Relaxed structures from a DFT study of these cases:
- the reaction Co(CO)* + 2 Cl* → Co vacancy + CoCl2(CO)(g) at a top Co atom (originally bonded to 5 Cl) on CoCl2(10-14)
- the reaction Co* + 2 Cl* → Co vacancy + CoCl2(g) at a top Co atom (originally bonded to 5 Cl) on CoCl2(10-14)
- the reaction Co* + CO(g) → Co(CO)* at a top Co atom (originally bonded to 5 Cl) on CoCl2(10-14)
- the reaction Co* + 2 Cl* + CO(g) → Co vacancy + CoCl2(CO)(g) at a top Co atom (originally bonded to 5 Cl) on CoCl2(10-14)
- the etch reaction CoCl2(s) + CO(g) → CoCl2(CO)(g) of bulk CoCl2 (R-3m)
- a top Co atom (originally bonded to 5 Cl) carrying 1 CO on CoCl2(10-14)

They can include metastable forms and reference structures, such as a clean host or a free molecule. Learned potentials proposed many of the starting structures, and made any amorphous part.

A slab (48 Cl and 24 Co atoms, net moment 72 μB), relaxed in r2SCAN+rVV10 with the first 18 atoms held:
72
Lattice="12.6963 0 0 4.9352 11.6979 0 0 0 27.5" pbc="T T F"
Cl 12.586 0.162 6.004
Cl 2.826 2.115 6
Cl 5.766 4.064 6.002
Cl 8.706 6.013 6.003
Cl 11.646 7.96 6.004
Cl 14.584 9.909 6.005
Cl 7.898 0.851 6.411
Cl 10.836 2.801 6.411
Cl 13.774 4.753 6.413
Cl 4.016 6.702 6.414
Cl 6.955 8.65 6.414
Cl 9.894 10.598 6.411
Co 10.335 0.365 6.519
Co 13.272 2.317 6.518
Co 3.514 4.268 6.518
Co 6.454 6.216 6.52
Co 9.395 8.165 6.52
Co 12.332 10.114 6.519
Co 7.791 1.016 8.822
Co 10.731 2.962 8.823
Co 13.668 4.912 8.825
Co 3.914 6.858 8.829
Co 6.851 8.813 8.824
Co 9.791 10.758 8.826
Cl 10.196 0.578 8.854
Cl 5.411 1.411 8.883
Cl 13.133 2.528 8.855
Cl 8.352 3.364 8.881
Cl 3.374 4.475 8.855
Cl 11.289 5.314 8.881
Cl 6.317 6.427 8.855
Cl 14.229 7.261 8.882
Cl 9.251 8.375 8.856
Cl 4.471 9.212 8.881
Cl 12.191 10.327 8.855
Cl 7.41 11.164 8.881
Cl 7.736 1.105 11.272
Co 5.354 1.499 11.332
Cl 2.949 1.939 11.301
Cl 10.669 3.056 11.271
Co 8.286 3.456 11.33
Cl 5.883 3.886 11.302
Cl 13.608 5.003 11.275
Co 11.226 5.404 11.33
Cl 8.82 5.835 11.3
Cl 3.85 6.956 11.275
Co 14.162 7.353 11.324
Cl 11.758 7.786 11.302
Cl 6.789 8.905 11.274
Co 4.406 9.306 11.325
Cl 14.699 9.736 11.301
Cl 9.727 10.852 11.274
Co 7.345 11.255 11.328
Cl 4.942 11.687 11.299
Co 12.562 0.2 13.637
Co 2.803 2.15 13.635
Co 5.75 4.098 13.641
Co 8.682 6.051 13.637
Co 11.624 7.997 13.64
Co 14.561 9.949 13.636
Cl 5.248 1.662 13.742
Cl 8.183 3.614 13.746
Cl 11.118 5.558 13.741
Cl 14.06 7.508 13.74
Cl 4.304 9.463 13.743
Cl 7.241 11.412 13.742
Cl 10.31 0.409 14.143
Cl 13.248 2.355 14.142
Cl 6.431 6.256 14.142
Cl 9.372 8.202 14.146
Cl 12.309 10.152 14.147
Cl 3.499 4.301 14.152

A slab (1 C, 48 Cl, 24 Co and 1 O atoms, net moment 72 μB), relaxed in r2SCAN+rVV10 with the first 18 atoms held:
74
Lattice="12.6963 0 0 4.9352 11.6979 0 0 0 27.5" pbc="T T F"
Cl 12.586 0.162 6.004
Cl 2.826 2.115 6
Cl 5.766 4.064 6.002
Cl 8.706 6.013 6.003
Cl 11.646 7.96 6.004
Cl 14.584 9.909 6.005
Cl 7.898 0.851 6.411
Cl 10.836 2.801 6.411
Cl 13.774 4.753 6.413
Cl 4.016 6.702 6.414
Cl 6.955 8.65 6.414
Cl 9.894 10.598 6.411
Co 10.335 0.365 6.519
Co 13.272 2.317 6.518
Co 3.514 4.268 6.518
Co 6.454 6.216 6.52
Co 9.395 8.165 6.52
Co 12.332 10.114 6.519
Co 7.795 1.006 8.825
Co 10.732 2.956 8.823
Co 13.669 4.92 8.824
Co 3.907 6.866 8.833
Co 6.841 8.812 8.825
Co 9.792 10.756 8.822
Cl 10.196 0.572 8.857
Cl 5.413 1.408 8.874
Cl 13.136 2.531 8.853
Cl 8.35 3.357 8.875
Cl 3.374 4.484 8.855
Cl 11.286 5.309 8.872
Cl 6.309 6.43 8.856
Cl 14.228 7.275 8.895
Cl 9.25 8.376 8.854
Cl 4.454 9.213 8.895
Cl 12.197 10.323 8.857
Cl 7.409 11.16 8.872
Cl 7.731 1.102 11.27
Co 5.354 1.502 11.321
Cl 2.953 1.938 11.29
Cl 10.669 3.05 11.269
Co 8.287 3.448 11.321
Cl 5.885 3.885 11.294
Cl 13.608 5.007 11.268
Co 11.225 5.396 11.317
Cl 8.819 5.829 11.29
Cl 3.848 6.954 11.288
Co 14.162 7.37 11.343
Cl 11.756 7.776 11.282
Cl 6.785 8.903 11.268
Co 4.392 9.311 11.344
Cl 9.73 10.85 11.268
Co 7.352 11.25 11.316
Cl 4.953 11.686 11.282
Cl 14.704 9.727 11.467
Co 12.577 0.216 13.603
Co 2.814 2.154 13.625
Co 5.743 4.096 13.629
Co 8.669 6.04 13.625
Co 11.596 7.987 13.604
Cl 5.247 1.663 13.739
Cl 8.179 3.609 13.74
Cl 11.106 5.556 13.732
Cl 7.251 11.421 13.732
Cl 14.031 7.438 13.771
Cl 4.378 9.46 13.772
Co 14.631 9.836 13.953
Cl 10.334 0.454 14.061
Cl 13.263 2.365 14.136
Cl 3.495 4.306 14.147
Cl 6.422 6.248 14.147
Cl 9.35 8.192 14.137
Cl 12.25 10.146 14.062
C 14.612 9.869 15.932
O 14.537 9.98 17.05

A slab (1 C, 48 Cl, 24 Co and 1 O atoms, net moment 70 μB), relaxed in r2SCAN+rVV10 with the first 18 atoms held:
74
Lattice="12.6963 0 0 4.9352 11.6979 0 0 0 27.5" pbc="T T F"
Cl 12.586 0.162 6.004
Cl 2.826 2.115 6
Cl 5.766 4.064 6.002
Cl 8.706 6.013 6.003
Cl 11.646 7.96 6.004
Cl 14.584 9.909 6.005
Cl 7.898 0.851 6.411
Cl 10.836 2.801 6.411
Cl 13.774 4.753 6.413
Cl 4.016 6.702 6.414
Cl 6.955 8.65 6.414
Cl 9.894 10.598 6.411
Co 10.335 0.365 6.519
Co 13.272 2.317 6.518
Co 3.514 4.268 6.518
Co 6.454 6.216 6.52
Co 9.395 8.165 6.52
Co 12.332 10.114 6.519
Co 7.794 1.007 8.823
Co 10.734 2.951 8.824
Co 13.67 4.915 8.825
Co 3.909 6.864 8.835
Co 6.845 8.809 8.825
Co 9.796 10.752 8.823
Cl 10.197 0.566 8.857
Cl 5.413 1.406 8.871
Cl 13.138 2.527 8.851
Cl 8.352 3.356 8.871
Cl 3.375 4.484 8.854
Cl 11.289 5.303 8.87
Cl 6.308 6.43 8.856
Cl 14.228 7.278 8.902
Cl 9.253 8.372 8.852
Cl 4.451 9.214 8.903
Cl 12.202 10.32 8.856
Cl 7.413 11.154 8.869
Cl 7.732 1.102 11.264
Co 5.357 1.499 11.32
Cl 2.957 1.934 11.284
Cl 10.67 3.042 11.265
Co 8.287 3.446 11.318
Cl 5.885 3.884 11.291
Cl 13.612 4.991 11.266
Co 11.225 5.385 11.315
Cl 8.821 5.824 11.285
Cl 3.843 6.963 11.286
Co 14.154 7.347 11.344
Cl 11.757 7.761 11.265
Cl 6.798 8.894 11.265
Co 4.417 9.309 11.345
Cl 9.737 10.846 11.264
Co 7.363 11.245 11.314
Cl 4.966 11.679 11.265
Cl 14.692 9.747 11.537
Co 12.586 0.2 13.591
Co 2.816 2.15 13.619
Co 5.746 4.091 13.627
Co 8.672 6.036 13.62
Co 11.604 7.978 13.591
Cl 5.251 1.659 13.733
Cl 8.182 3.604 13.734
Cl 11.109 5.546 13.727
Cl 7.261 11.415 13.726
Cl 14.036 7.435 13.758
Cl 4.388 9.45 13.757
Co 14.651 9.805 13.84
Cl 10.334 0.407 13.968
Cl 12.284 10.132 13.969
Cl 13.262 2.355 14.116
Cl 3.497 4.301 14.14
Cl 6.425 6.244 14.14
Cl 9.355 8.189 14.117
C 14.662 9.789 15.579
O 14.667 9.781 16.713

A slab (46 Cl and 23 Co atoms, net moment 69 μB), relaxed in r2SCAN+rVV10 with the first 18 atoms held:
69
Lattice="12.6963 0 0 4.9352 11.6979 0 0 0 27.5" pbc="T T F"
Cl 12.586 0.162 6.004
Cl 2.826 2.115 6
Cl 5.766 4.064 6.002
Cl 8.706 6.013 6.003
Cl 11.646 7.96 6.004
Cl 14.584 9.909 6.005
Cl 7.898 0.851 6.411
Cl 10.836 2.801 6.411
Cl 13.774 4.753 6.413
Cl 4.016 6.702 6.414
Cl 6.955 8.65 6.414
Cl 9.894 10.598 6.411
Co 10.335 0.365 6.519
Co 13.272 2.317 6.518
Co 3.514 4.268 6.518
Co 6.454 6.216 6.52
Co 9.395 8.165 6.52
Co 12.332 10.114 6.519
Cl 10.199 0.565 8.85
Co 7.801 0.997 8.815
Co 10.732 2.943 8.802
Co 13.68 4.938 8.834
Co 6.821 8.809 8.835
Cl 12.202 10.317 8.849
Co 9.805 10.75 8.801
Cl 5.418 1.415 8.868
Cl 13.143 2.54 8.853
Cl 8.342 3.355 8.867
Cl 3.377 4.488 8.864
Cl 11.282 5.3 8.86
Cl 6.304 6.429 8.866
Co 3.899 6.879 8.871
Cl 14.232 7.27 8.926
Cl 9.239 8.372 8.854
Cl 4.457 9.209 8.923
Cl 7.419 11.16 8.859
Cl 10.648 2.993 11.23
Cl 9.79 10.846 11.231
Cl 0.078 0.061 11.317
Cl 7.735 1.098 11.267
Co 5.371 1.51 11.305
Cl 2.972 1.921 11.333
Co 8.272 3.439 11.302
Cl 5.88 3.892 11.297
Cl 13.594 5.04 11.287
Co 11.221 5.331 11.272
Cl 8.829 5.807 11.334
Cl 11.666 7.748 11.317
Cl 6.759 8.93 11.288
Cl 14.691 9.749 11.33
Co 7.413 11.232 11.269
Cl 3.829 6.984 11.356
Co 14.147 7.48 11.438
Co 4.298 9.367 11.436
Co 5.723 4.129 13.625
Co 11.619 7.366 13.579
Co 5.384 11.654 13.578
Co 2.93 2.108 13.674
Cl 11.091 5.146 13.736
Co 8.671 5.916 13.675
Cl 7.633 11.278 13.734
Cl 5.31 1.683 13.765
Cl 8.137 3.558 13.764
Cl 13.814 7.6 13.849
Cl 4.317 9.721 13.848
Cl 3.476 4.299 14.145
Cl 6.439 6.267 14.142
Cl 13.397 2.067 14.384
Cl 9.577 7.953 14.388

A slab (46 Cl and 23 Co atoms, net moment 69 μB), relaxed in r2SCAN+rVV10 with the first 18 atoms held:
69
Lattice="12.6963 0 0 4.9352 11.6979 0 0 0 27.5" pbc="T T F"
Cl 12.586 0.162 6.004
Cl 2.826 2.115 6
Cl 5.766 4.064 6.002
Cl 8.706 6.013 6.003
Cl 11.646 7.96 6.004
Cl 14.584 9.909 6.005
Cl 7.898 0.851 6.411
Cl 10.836 2.801 6.411
Cl 13.774 4.753 6.413
Cl 4.016 6.702 6.414
Cl 6.955 8.65 6.414
Cl 9.894 10.598 6.411
Co 10.335 0.365 6.519
Co 13.272 2.317 6.518
Co 3.514 4.268 6.518
Co 6.454 6.216 6.52
Co 9.395 8.165 6.52
Co 12.332 10.114 6.519
Cl 5.399 1.444 8.709
Co 7.802 0.993 8.807
Co 10.733 2.949 8.805
Co 13.676 4.94 8.836
Co 6.827 8.817 8.846
Co 9.783 10.753 8.79
Cl 10.187 0.572 8.857
Cl 13.141 2.545 8.854
Cl 8.33 3.356 8.885
Cl 3.376 4.482 8.862
Cl 11.277 5.31 8.859
Cl 6.312 6.421 8.863
Co 3.905 6.881 8.873
Cl 14.237 7.266 8.929
Cl 9.248 8.379 8.856
Cl 4.47 9.2 8.938
Cl 12.19 10.33 8.851
Cl 7.412 11.164 8.914
Co 5.283 1.6 11.026
Cl 10.647 3.006 11.226
Cl 9.796 10.944 11.206
Cl 0.106 0.061 11.337
Cl 7.621 1.125 11.261
Co 8.29 3.411 11.324
Cl 5.825 3.893 11.34
Cl 13.581 5.039 11.291
Co 11.213 5.341 11.272
Cl 8.802 5.788 11.343
Cl 11.666 7.753 11.32
Cl 6.803 8.902 11.288
Cl 14.726 9.738 11.338
Cl 2.998 1.992 11.394
Cl 3.842 6.947 11.355
Co 14.172 7.494 11.448
Co 7.383 11.212 11.401
Co 4.348 9.353 11.471
Co 12.101 0.223 13.577
Co 5.93 4.27 13.611
Co 11.644 7.394 13.585
Co 2.678 1.809 13.683
Co 8.725 5.98 13.684
Cl 8.109 3.56 13.785
Cl 11.055 5.175 13.76
Cl 13.842 7.563 13.845
Cl 4.49 9.652 13.807
Cl 7.731 11.274 13.77
Cl 10.06 0.797 13.986
Cl 6.475 6.38 14.16
Cl 9.601 8.034 14.344
Cl 13.276 2.106 14.358
Cl 4.291 3.124 14.662

A molecule (1 C, 2 Cl, 1 Co and 1 O atoms, net moment 3 μB), relaxed in r2SCAN+rVV10:
5
pbc="F F F"
Co 0.017 -0.671 0.148
Cl 1.778 -1.328 1.085
Cl -1.803 -1.504 -0.502
C 0.019 1.201 -0.244
O -0.01 2.302 -0.487

A molecule (1 C, 2 Cl, 1 Co and 1 O atoms, net moment 1 μB), relaxed in r2SCAN+rVV10:
5
pbc="F F F"
Co -0.117 0.188 0.717
Cl 1.415 -0.848 1.665
Cl -1.775 1.43 0.544
C 0.15 -0.242 -0.92
O 0.327 -0.528 -2.005

A slab (46 Cl and 23 Co atoms, net moment 69 μB), relaxed in r2SCAN+rVV10 with the first 18 atoms held:
69
Lattice="12.6963 0 0 4.9352 11.6979 0 0 0 27.5" pbc="T T F"
Cl 12.586 0.162 6.004
Cl 2.826 2.115 6
Cl 5.766 4.064 6.002
Cl 8.706 6.013 6.003
Cl 11.646 7.96 6.004
Cl 14.584 9.909 6.005
Cl 7.898 0.851 6.411
Cl 10.836 2.801 6.411
Cl 13.774 4.753 6.413
Cl 4.016 6.702 6.414
Cl 6.955 8.65 6.414
Cl 9.894 10.598 6.411
Co 10.335 0.365 6.519
Co 13.272 2.317 6.518
Co 3.514 4.268 6.518
Co 6.454 6.216 6.52
Co 9.395 8.165 6.52
Co 12.332 10.114 6.519
Cl 10.2 0.567 8.85
Co 7.801 0.997 8.815
Co 10.732 2.943 8.802
Co 13.681 4.937 8.835
Co 6.821 8.809 8.835
Cl 12.201 10.317 8.849
Co 9.804 10.751 8.801
Cl 5.418 1.415 8.867
Cl 13.143 2.541 8.854
Cl 8.341 3.355 8.867
Cl 3.378 4.488 8.864
Cl 11.281 5.301 8.859
Cl 6.304 6.429 8.866
Co 3.898 6.88 8.871
Cl 14.231 7.269 8.924
Cl 9.238 8.373 8.855
Cl 4.458 9.209 8.923
Cl 7.418 11.161 8.858
Cl 10.649 2.996 11.231
Cl 9.787 10.847 11.231
Cl 0.077 0.063 11.315
Cl 7.736 1.097 11.265
Co 5.371 1.509 11.303
Cl 2.971 1.923 11.331
Co 8.272 3.437 11.302
Cl 5.88 3.892 11.295
Cl 13.59 5.043 11.289
Co 11.217 5.336 11.268
Cl 8.826 5.808 11.333
Cl 11.664 7.751 11.317
Cl 6.758 8.933 11.288
Cl 14.689 9.751 11.33
Co 7.411 11.235 11.267
Cl 3.829 6.983 11.355
Co 14.147 7.482 11.438
Co 4.296 9.368 11.436
Co 5.725 4.128 13.623
Co 11.617 7.374 13.58
Co 5.378 11.658 13.578
Co 2.928 2.107 13.673
Cl 11.087 5.152 13.734
Co 8.674 5.919 13.675
Cl 7.63 11.282 13.733
Cl 5.313 1.68 13.759
Cl 8.138 3.555 13.76
Cl 13.813 7.602 13.846
Cl 4.313 9.724 13.846
Cl 3.479 4.295 14.146
Cl 6.443 6.264 14.146
Cl 13.391 2.072 14.378
Cl 9.574 7.962 14.38

A slab (46 Cl and 23 Co atoms, net moment 69 μB), relaxed in r2SCAN+rVV10 with the first 18 atoms held:
69
Lattice="12.6963 0 0 4.9352 11.6979 0 0 0 27.5" pbc="T T F"
Cl 12.586 0.162 6.004
Cl 2.826 2.115 6
Cl 5.766 4.064 6.002
Cl 8.706 6.013 6.003
Cl 11.646 7.96 6.004
Cl 14.584 9.909 6.005
Cl 7.898 0.851 6.411
Cl 10.836 2.801 6.411
Cl 13.774 4.753 6.413
Cl 4.016 6.702 6.414
Cl 6.955 8.65 6.414
Cl 9.894 10.598 6.411
Co 10.335 0.365 6.519
Co 13.272 2.317 6.518
Co 3.514 4.268 6.518
Co 6.454 6.216 6.52
Co 9.395 8.165 6.52
Co 12.332 10.114 6.519
Cl 14.209 7.284 8.746
Co 7.812 1.003 8.827
Co 10.733 2.973 8.828
Co 13.659 4.928 8.834
Co 3.902 6.882 8.843
Co 6.807 8.815 8.836
Co 9.809 10.732 8.782
Cl 10.205 0.576 8.853
Cl 5.412 1.377 8.902
Cl 13.144 2.546 8.86
Cl 8.345 3.353 8.858
Cl 3.366 4.499 8.862
Cl 11.29 5.315 8.914
Cl 6.297 6.439 8.863
Cl 9.235 8.374 8.857
Cl 4.443 9.221 8.915
Cl 12.2 10.311 8.851
Cl 7.435 11.159 8.886
Co 14.111 7.542 11.081
Cl 0.04 0.08 11.31
Cl 7.739 1.098 11.26
Co 5.394 1.547 11.34
Cl 2.986 1.906 11.32
Cl 10.666 3.039 11.261
Co 8.284 3.455 11.308
Cl 5.867 3.897 11.288
Cl 13.616 5.148 11.289
Cl 8.785 5.818 11.261
Cl 3.774 6.999 11.309
Cl 11.746 7.8 11.302
Cl 6.726 8.949 11.286
Cl 9.792 10.797 11.29
Co 7.352 11.253 11.293
Co 11.205 5.388 11.436
Cl 14.674 9.719 11.399
Co 4.296 9.379 11.456
Co 10.795 9.215 12.871
Co 0.381 0.026 13.588
Co 5.77 4.098 13.64
Co 8.723 6.016 13.617
Co 2.917 2.141 13.672
Cl 8.164 3.551 13.7
Cl 7.571 11.341 13.735
Cl 5.305 1.673 13.757
Cl 10.999 5.483 13.756
Cl 4.311 9.751 13.85
Cl 9.065 8.286 13.955
Cl 3.499 4.306 14.139
Cl 12.224 10.24 14.071
Cl 6.464 6.205 14.195
Cl 13.356 2.15 14.324
